Relaxed crystal structures

LiCdBO3 (P-6), relaxed in HSE06:
{"group": "P-6", "cell": {"a": 8.309, "c": 3.279}, "sites": [["Li", "3k", 0.2922, 0.2839, 0.5], ["Cd", "3j", 0.364, -0.0056, 0], ["B", "1a", 0, 0, 0], ["B", "1d", "1/3", "2/3", 0.5], ["B", "1f", "2/3", "1/3", 0.5], ["O", "3j", 0.1887, 0.125, 0], ["O", "3k", 0.2494, 0.7738, 0.5], ["O", "3k", 0.5799, 0.1424, 0.5]]}

RbCdBO3 (P213), relaxed in HSE06:
{"group": "P2_13", "cell": {"a": 7.394}, "sites": [["Rb", "4a", 0.376, 0.376, 0.376], ["Cd", "4a", 0.6515, 0.6515, 0.6515], ["B", "4a", 0.0814, 0.0814, 0.0814], ["O", "12b", 0.0406, 0.5666, 0.2781]]}

CsHgBO3 (P213), relaxed in HSE06:
{"group": "P2_13", "cell": {"a": 7.735}, "sites": [["Cs", "4a", 0.3776, 0.3776, 0.3776], ["Hg", "4a", 0.6756, 0.6756, 0.6756], ["B", "4a", 0.0891, 0.0891, 0.0891], ["O", "12b", 0.0315, 0.5794, 0.2803]]}

LiZnBO3 (C2/c), relaxed in HSE06:
{"group": "C2/c", "cell": {"a": 5.005, "b": 8.768, "c": 11.066, "beta": 91.57}, "sites": [["Li", "8f", 0.6694, 0.5097, 0.1673], ["Zn", "8f", 0.1485, 0.3415, 0.1006], ["B", "8f", 0.6574, 0.1701, 0.1267], ["O", "8f", 0.3879, 0.1632, 0.0907], ["O", "8f", 0.7804, 0.3073, 0.1411], ["O", "8f", 0.2905, 0.5361, 0.1509]]}

CsPbBO3 (P213), relaxed in HSE06:
{"group": "P2_13", "cell": {"a": 8.066}, "sites": [["Cs", "4a", 0.3127, 0.3127, 0.3127], ["Pb", "4a", 0.6945, 0.6945, 0.6945], ["B", "4a", 0.0717, 0.0717, 0.0717], ["O", "12b", -0.0139, 0.4928, 0.2883]]}

CsZnBO3 (P213), relaxed in HSE06:
{"group": "P2_13", "cell": {"a": 7.452}, "sites": [["Cs", "4a", 0.3645, 0.3645, 0.3645], ["Zn", "4a", 0.6761, 0.6761, 0.6761], ["B", "4a", 0.1056, 0.1056, 0.1056], ["O", "12b", 0.0297, 0.6192, 0.2698]]}

TlCdBO3 (P213), relaxed in HSE06:
{"group": "P2_13", "cell": {"a": 7.354}, "sites": [["Tl", "4a", 0.3689, 0.3689, 0.3689], ["Cd", "4a", 0.6524, 0.6524, 0.6524], ["B", "4a", 0.0733, 0.0733, 0.0733], ["O", "12b", 0.0479, 0.5574, 0.2844]]}

RbMgBO3 (P213), relaxed in HSE06:
{"group": "P2_13", "cell": {"a": 6.955}, "sites": [["Rb", "4a", 0.359, 0.359, 0.359], ["Mg", "4a", 0.6398, 0.6398, 0.6398], ["B", "4a", 0.1034, 0.1034, 0.1034], ["O", "12b", 0.029, 0.5974, 0.251]]}
